Relaxed structures from a DFT study of Fe on Ga's site next to interstitial H in GaN (P63mc)

They can include metastable forms, forms that only their symmetry keeps from distorting, and reference structures, such as a clean host or a free molecule. Many lattices were held, and may come from another functional. Learned potentials proposed many of the starting structures, and made any amorphous part.

A supercell with the defect (1 Fe, 35 Ga, 1 H and 36 N atoms, charge +1, net moment 5 μB), relaxed in r2SCAN:
73
Lattice="-7.9599 2.7574 5.1846 7.9599 -2.7574 5.1846 4.7759 8.2721 5.1846" pbc="T T T"
N 0.014 1.84 1.954
Ga -1.569 0.919 2.592
Ga 1.595 0.966 2.645
N 6.376 -1.841 4.542
N -1.59 0.923 4.54
N 4.782 0.921 4.534
N -3.186 3.674 4.547
N -0.001 3.683 4.535
N 3.185 3.676 4.54
N 1.593 0.923 4.596
Ga 4.797 -0.908 5.174
Ga -3.18 1.843 5.188
Ga 3.205 1.848 5.176
Ga 6.368 1.842 5.181
Ga -0.015 1.855 5.176
Ga -1.591 4.596 5.179
Ga 1.593 4.592 5.179
Ga 4.775 4.592 5.186
Ga 3.175 7.357 5.188
H 6.367 7.355 6.332
N 4.813 -0.907 7.12
N -3.191 1.834 7.141
N 6.367 1.843 7.131
N -0.026 1.861 7.122
N 3.215 1.854 7.122
N -4.783 4.587 7.138
N -1.599 4.598 7.13
N 1.593 4.585 7.132
N 4.775 4.608 7.138
N 7.954 4.603 7.138
N 0.002 7.317 7.122
N 3.186 7.349 7.142
N 6.367 7.353 7.349
Ga 1.593 1.038 7.704
Ga 0.106 9.132 7.703
Ga -1.594 0.923 7.778
Ga 4.789 0.924 7.782
Ga 7.958 0.93 7.769
Ga -3.183 3.677 7.77
Ga -0.01 3.696 7.78
Ga 3.189 3.686 7.776
Ga 6.364 3.678 7.77
Ga 9.535 3.669 7.776
Ga -4.787 6.424 7.776
Ga -1.596 6.426 7.781
Ga 1.596 6.413 7.776
Ga 4.736 6.413 7.829
Ga 8 6.41 7.829
Fe -1.592 10.108 9.486
N 1.592 0.975 9.687
N -0.005 3.681 9.729
N 3.185 3.673 9.724
N 6.365 3.674 9.719
N 9.551 3.674 9.725
N -1.595 6.44 9.73
N 1.588 6.425 9.724
N -3.238 9.166 9.687
N 0.052 9.16 9.686
N 4.771 6.434 9.78
N 7.964 6.432 9.781
Ga -0.004 1.844 10.371
Ga 3.191 1.838 10.371
Ga 1.592 4.589 10.366
Ga 4.774 4.574 10.36
Ga 7.957 4.571 10.36
Ga -0.003 7.342 10.37
Ga 3.16 7.362 10.359
Ga 6.367 7.352 10.392
N 1.593 4.595 12.317
N 4.77 4.563 12.306
N 3.149 7.367 12.305
N 6.368 7.352 12.447
Ga 4.671 6.376 12.888

A supercell with the defect (1 Fe, 35 Ga, 1 H and 36 N atoms, charge +1, net moment 5 μB), relaxed in HSE06:
73
Lattice="-7.9599 2.7574 5.1846 7.9599 -2.7574 5.1846 4.7759 8.2721 5.1846" pbc="T T T"
N 0.016 1.838 1.955
Ga -1.569 0.919 2.591
Ga 1.596 0.969 2.65
N 6.376 -1.842 4.541
N -1.591 0.923 4.539
N 4.781 0.922 4.535
N -3.187 3.674 4.547
N -0.002 3.682 4.534
N 3.185 3.677 4.539
N 1.593 0.925 4.601
Ga 4.798 -0.907 5.174
Ga -3.181 1.843 5.186
Ga 6.368 1.842 5.18
Ga -0.017 1.855 5.175
Ga 3.206 1.85 5.176
Ga -1.592 4.596 5.178
Ga 1.591 4.591 5.178
Ga 4.775 4.593 5.185
Ga 3.174 7.356 5.186
H 6.37 7.358 6.352
N 4.814 -0.907 7.12
N -3.192 1.833 7.141
N 6.368 1.843 7.132
N -0.027 1.861 7.121
N 3.215 1.857 7.121
N -4.783 4.586 7.139
N -1.599 4.598 7.13
N 1.593 4.584 7.132
N 4.777 4.611 7.139
N 7.954 4.604 7.139
N 0.003 7.316 7.121
N 3.187 7.348 7.142
N 6.369 7.355 7.363
Ga 1.594 1.044 7.699
Ga 0.111 9.128 7.698
Ga -1.593 0.922 7.776
Ga 4.789 0.925 7.78
Ga 7.958 0.929 7.768
Ga -3.183 3.677 7.769
Ga -0.011 3.695 7.779
Ga 3.19 3.688 7.775
Ga 6.365 3.678 7.769
Ga 9.534 3.668 7.775
Ga -4.787 6.423 7.775
Ga -1.596 6.426 7.78
Ga 1.596 6.412 7.774
Ga 4.735 6.413 7.832
Ga 8.001 6.409 7.833
Fe -1.591 10.109 9.482
N 1.593 0.977 9.682
N -0.006 3.68 9.729
N 3.184 3.674 9.724
N 6.364 3.674 9.719
N 9.55 3.673 9.725
N -1.596 6.441 9.73
N 1.587 6.424 9.723
N -3.238 9.165 9.682
N 0.053 9.159 9.681
N 4.772 6.435 9.784
N 7.965 6.432 9.786
Ga -0.003 1.843 10.369
Ga 3.19 1.839 10.37
Ga 1.591 4.589 10.364
Ga 4.773 4.573 10.36
Ga 7.957 4.569 10.359
Ga -0.003 7.342 10.369
Ga 3.158 7.362 10.357
Ga 6.368 7.354 10.391
N 1.593 4.594 12.317
N 4.769 4.562 12.305
N 3.149 7.365 12.304
N 6.369 7.352 12.457
Ga 4.667 6.373 12.883

A supercell with the defect (1 Fe, 35 Ga, 1 H and 36 N atoms, charge +1, net moment 5 μB), relaxed in PBEsol:
73
Lattice="-7.9599 2.7574 5.1846 7.9599 -2.7574 5.1846 4.7759 8.2721 5.1846" pbc="T T T"
N 0.013 1.84 1.954
Ga -1.57 0.919 2.593
Ga 1.595 0.964 2.642
N 6.375 -1.84 4.543
N -1.591 0.923 4.541
N 4.781 0.921 4.536
N -3.185 3.674 4.548
N -0.001 3.683 4.536
N 3.185 3.676 4.541
N 1.593 0.926 4.594
Ga 4.795 -0.908 5.176
Ga -3.181 1.844 5.188
Ga 3.204 1.847 5.177
Ga 6.368 1.841 5.183
Ga -0.015 1.854 5.177
Ga -1.591 4.596 5.181
Ga 1.592 4.592 5.18
Ga 4.776 4.593 5.186
Ga 3.176 7.358 5.188
H 6.369 7.356 6.31
N 4.811 -0.907 7.123
N -3.19 1.834 7.14
N 6.367 1.843 7.133
N -0.025 1.86 7.124
N 3.213 1.854 7.124
N -4.783 4.587 7.138
N -1.599 4.599 7.132
N 1.592 4.585 7.132
N 4.775 4.608 7.138
N 7.955 4.603 7.138
N 0.002 7.319 7.124
N 3.186 7.349 7.141
N 6.368 7.354 7.344
Ga 1.594 1.033 7.706
Ga 0.102 9.135 7.705
Ga -1.593 0.923 7.779
Ga 4.789 0.924 7.784
Ga 7.958 0.929 7.771
Ga -3.183 3.677 7.771
Ga -0.01 3.696 7.781
Ga 3.188 3.687 7.777
Ga 6.364 3.678 7.771
Ga 9.536 3.669 7.777
Ga -4.787 6.424 7.777
Ga -1.595 6.427 7.783
Ga 1.597 6.414 7.777
Ga 4.739 6.414 7.825
Ga 7.998 6.412 7.826
Fe -1.593 10.107 9.468
N 1.592 0.966 9.692
N -0.004 3.68 9.73
N 3.185 3.673 9.725
N 6.365 3.674 9.72
N 9.551 3.674 9.726
N -1.595 6.44 9.731
N 1.588 6.425 9.725
N -3.232 9.169 9.691
N 0.045 9.165 9.691
N 4.77 6.433 9.778
N 7.966 6.431 9.779
Ga -0.004 1.842 10.371
Ga 3.191 1.836 10.371
Ga 1.592 4.589 10.367
Ga 4.774 4.574 10.361
Ga 7.957 4.572 10.361
Ga -0.005 7.343 10.371
Ga 3.16 7.361 10.36
Ga 6.367 7.353 10.381
N 1.593 4.595 12.318
N 4.77 4.564 12.308
N 3.151 7.366 12.307
N 6.369 7.351 12.435
Ga 4.676 6.379 12.889

A supercell with the defect (1 Fe, 35 Ga, 1 H and 36 N atoms, charge +1, net moment 5 μB), relaxed in RPBE:
73
Lattice="-7.9599 2.7574 5.1846 7.9599 -2.7574 5.1846 4.7759 8.2721 5.1846" pbc="T T T"
N 0.013 1.84 1.954
Ga -1.57 0.919 2.593
Ga 1.595 0.964 2.639
N 6.375 -1.841 4.543
N -1.59 0.923 4.541
N 4.781 0.921 4.535
N -3.185 3.674 4.548
N -0.001 3.683 4.536
N 3.185 3.676 4.541
N 1.593 0.923 4.592
Ga 4.794 -0.908 5.174
Ga -3.179 1.845 5.19
Ga 3.204 1.847 5.176
Ga 6.368 1.841 5.183
Ga -0.014 1.854 5.176
Ga -1.591 4.596 5.18
Ga 1.593 4.592 5.18
Ga 4.776 4.591 5.187
Ga 3.174 7.359 5.189
H 6.368 7.356 6.305
N 4.811 -0.906 7.122
N -3.19 1.834 7.141
N 6.367 1.843 7.133
N -0.026 1.86 7.124
N 3.215 1.853 7.124
N -4.782 4.587 7.138
N -1.598 4.599 7.131
N 1.593 4.585 7.132
N 4.776 4.607 7.138
N 7.954 4.602 7.139
N 0.002 7.318 7.123
N 3.185 7.35 7.142
N 6.367 7.354 7.328
Ga 1.594 1.034 7.707
Ga 0.103 9.134 7.706
Ga -1.593 0.923 7.779
Ga 4.789 0.924 7.784
Ga 7.958 0.929 7.77
Ga -3.182 3.678 7.771
Ga -0.01 3.696 7.781
Ga 3.189 3.686 7.777
Ga 6.364 3.678 7.771
Ga 9.535 3.669 7.777
Ga -4.787 6.424 7.777
Ga -1.595 6.427 7.783
Ga 1.596 6.414 7.777
Ga 4.738 6.415 7.822
Ga 7.998 6.412 7.822
Fe -1.592 10.107 9.484
N 1.592 0.971 9.699
N -0.005 3.68 9.73
N 3.185 3.673 9.725
N 6.365 3.674 9.72
N 9.551 3.675 9.726
N -1.596 6.44 9.731
N 1.588 6.424 9.725
N -3.236 9.167 9.697
N 0.049 9.162 9.697
N 4.771 6.434 9.776
N 7.964 6.432 9.776
Ga -0.006 1.843 10.372
Ga 3.192 1.837 10.373
Ga 1.592 4.588 10.367
Ga 4.774 4.575 10.36
Ga 7.956 4.573 10.36
Ga -0.004 7.341 10.372
Ga 3.16 7.361 10.358
Ga 6.367 7.353 10.387
N 1.594 4.595 12.318
N 4.771 4.563 12.307
N 3.15 7.367 12.306
N 6.368 7.352 12.434
Ga 4.675 6.378 12.89
